Ba2SrRuO5 (Immm)

Ba2SrRuO5 was modelled from Ba3IrO5 (Immm; itself a constructed crystal) by replacing Ir by Ru, then replacing 33.3% of the Ba by Sr in an ordered pattern.

VASP relaxed the cell in PBEsol, with PBE PAW potentials (O, Sr_sv, Ru_pv, Ba_sv_GW), a 520 eV cutoff, Gaussian smearing of 0.1 eV. That geometry also served for r2SCAN (VASP). A copy was also relaxed with the machine-learned potential SevenNet-0.

Computing times, on virtual CPUs of a shared Intel Xeon server
Method | k-points | One run
PBEsol (VASP) | 9×9×9 | not given
r2SCAN (VASP) | 9×9×9 | not given
OFR2 (VASP) | 9×9×9 | not given
HSE06 (VASP) | 5×5×5 | not given
SevenNet-0 | n/a | under 1 s on 1 CPU
PBEsol+DMFT (w2dynamics) | 10×10×10 | 27 min on 8 CPUs
One run is the wall time to compute the 9-atom cell from scratch, at fixed geometry with those k-points, plus any analysis of its bands, orbitals and charges, which differs between methods. DMFT's k-points and times are for primitive cells, which can have fewer atoms, and one run covers its bands and all the iterations of its loop.

A machine-learned potential finds that this structure, once disturbed, distorts and gains at least 11 meV per atom. The density of states is a broadened average over interpolated bands, and can be 20% or more from the value at the Fermi level itself. The spins were started parallel, and another order may lie lower. The k-mesh alone can make changes of about 3% in the density of states, so its trend here is hardly resolved.

The crystal is orthorhombic, Immm (No. 71), with a = 3.755 Å, b = 6.003 Å, c = 12.428 Å. Its sites are O 2d (0, 1/2, 0), 8l (0, 0.245, 0.3839); Sr 2a (0, 0, 0); Ba 4j (0, 1/2, 0.2139); Ru 2c (0, 0, 1/2).

Property | Method and value
Formation energy (eV/atom) | PBEsol gives −2.237, SevenNet-0 gives −2.117
Spin moment per atom (μB) | PBEsol gives 0.06, r2SCAN gives 0.12
Volume per atom (Å³) | PBEsol gives 15.56, SevenNet-0 gives 16.58
Density of states within 0.4 eV of E_F (states/eV per atom) | PBEsol gives 0.38, r2SCAN gives 0.31

It has no band gap in PBEsol, and the states at the Fermi level are mainly Ru d and O p. Dynamical mean-field theory (PBEsol+DMFT in w2dynamics; U = 4.8 eV and J = 0.62 eV on Ru d; a static U of 8 eV on O p) describes the paramagnet at 600 K. Such results depend on U and J, and some true Mott insulators stay metals. The paramagnet is a metal whose quasiparticles are damped, so its mass enhancement is rough. It has a mass enhancement of 3.0 and unscreened d moments of up to 1.2 μB.

At 0 K, SevenNet-0 finds it unstable, with imaginary vibration at the zone centre (down to 57i cm⁻¹).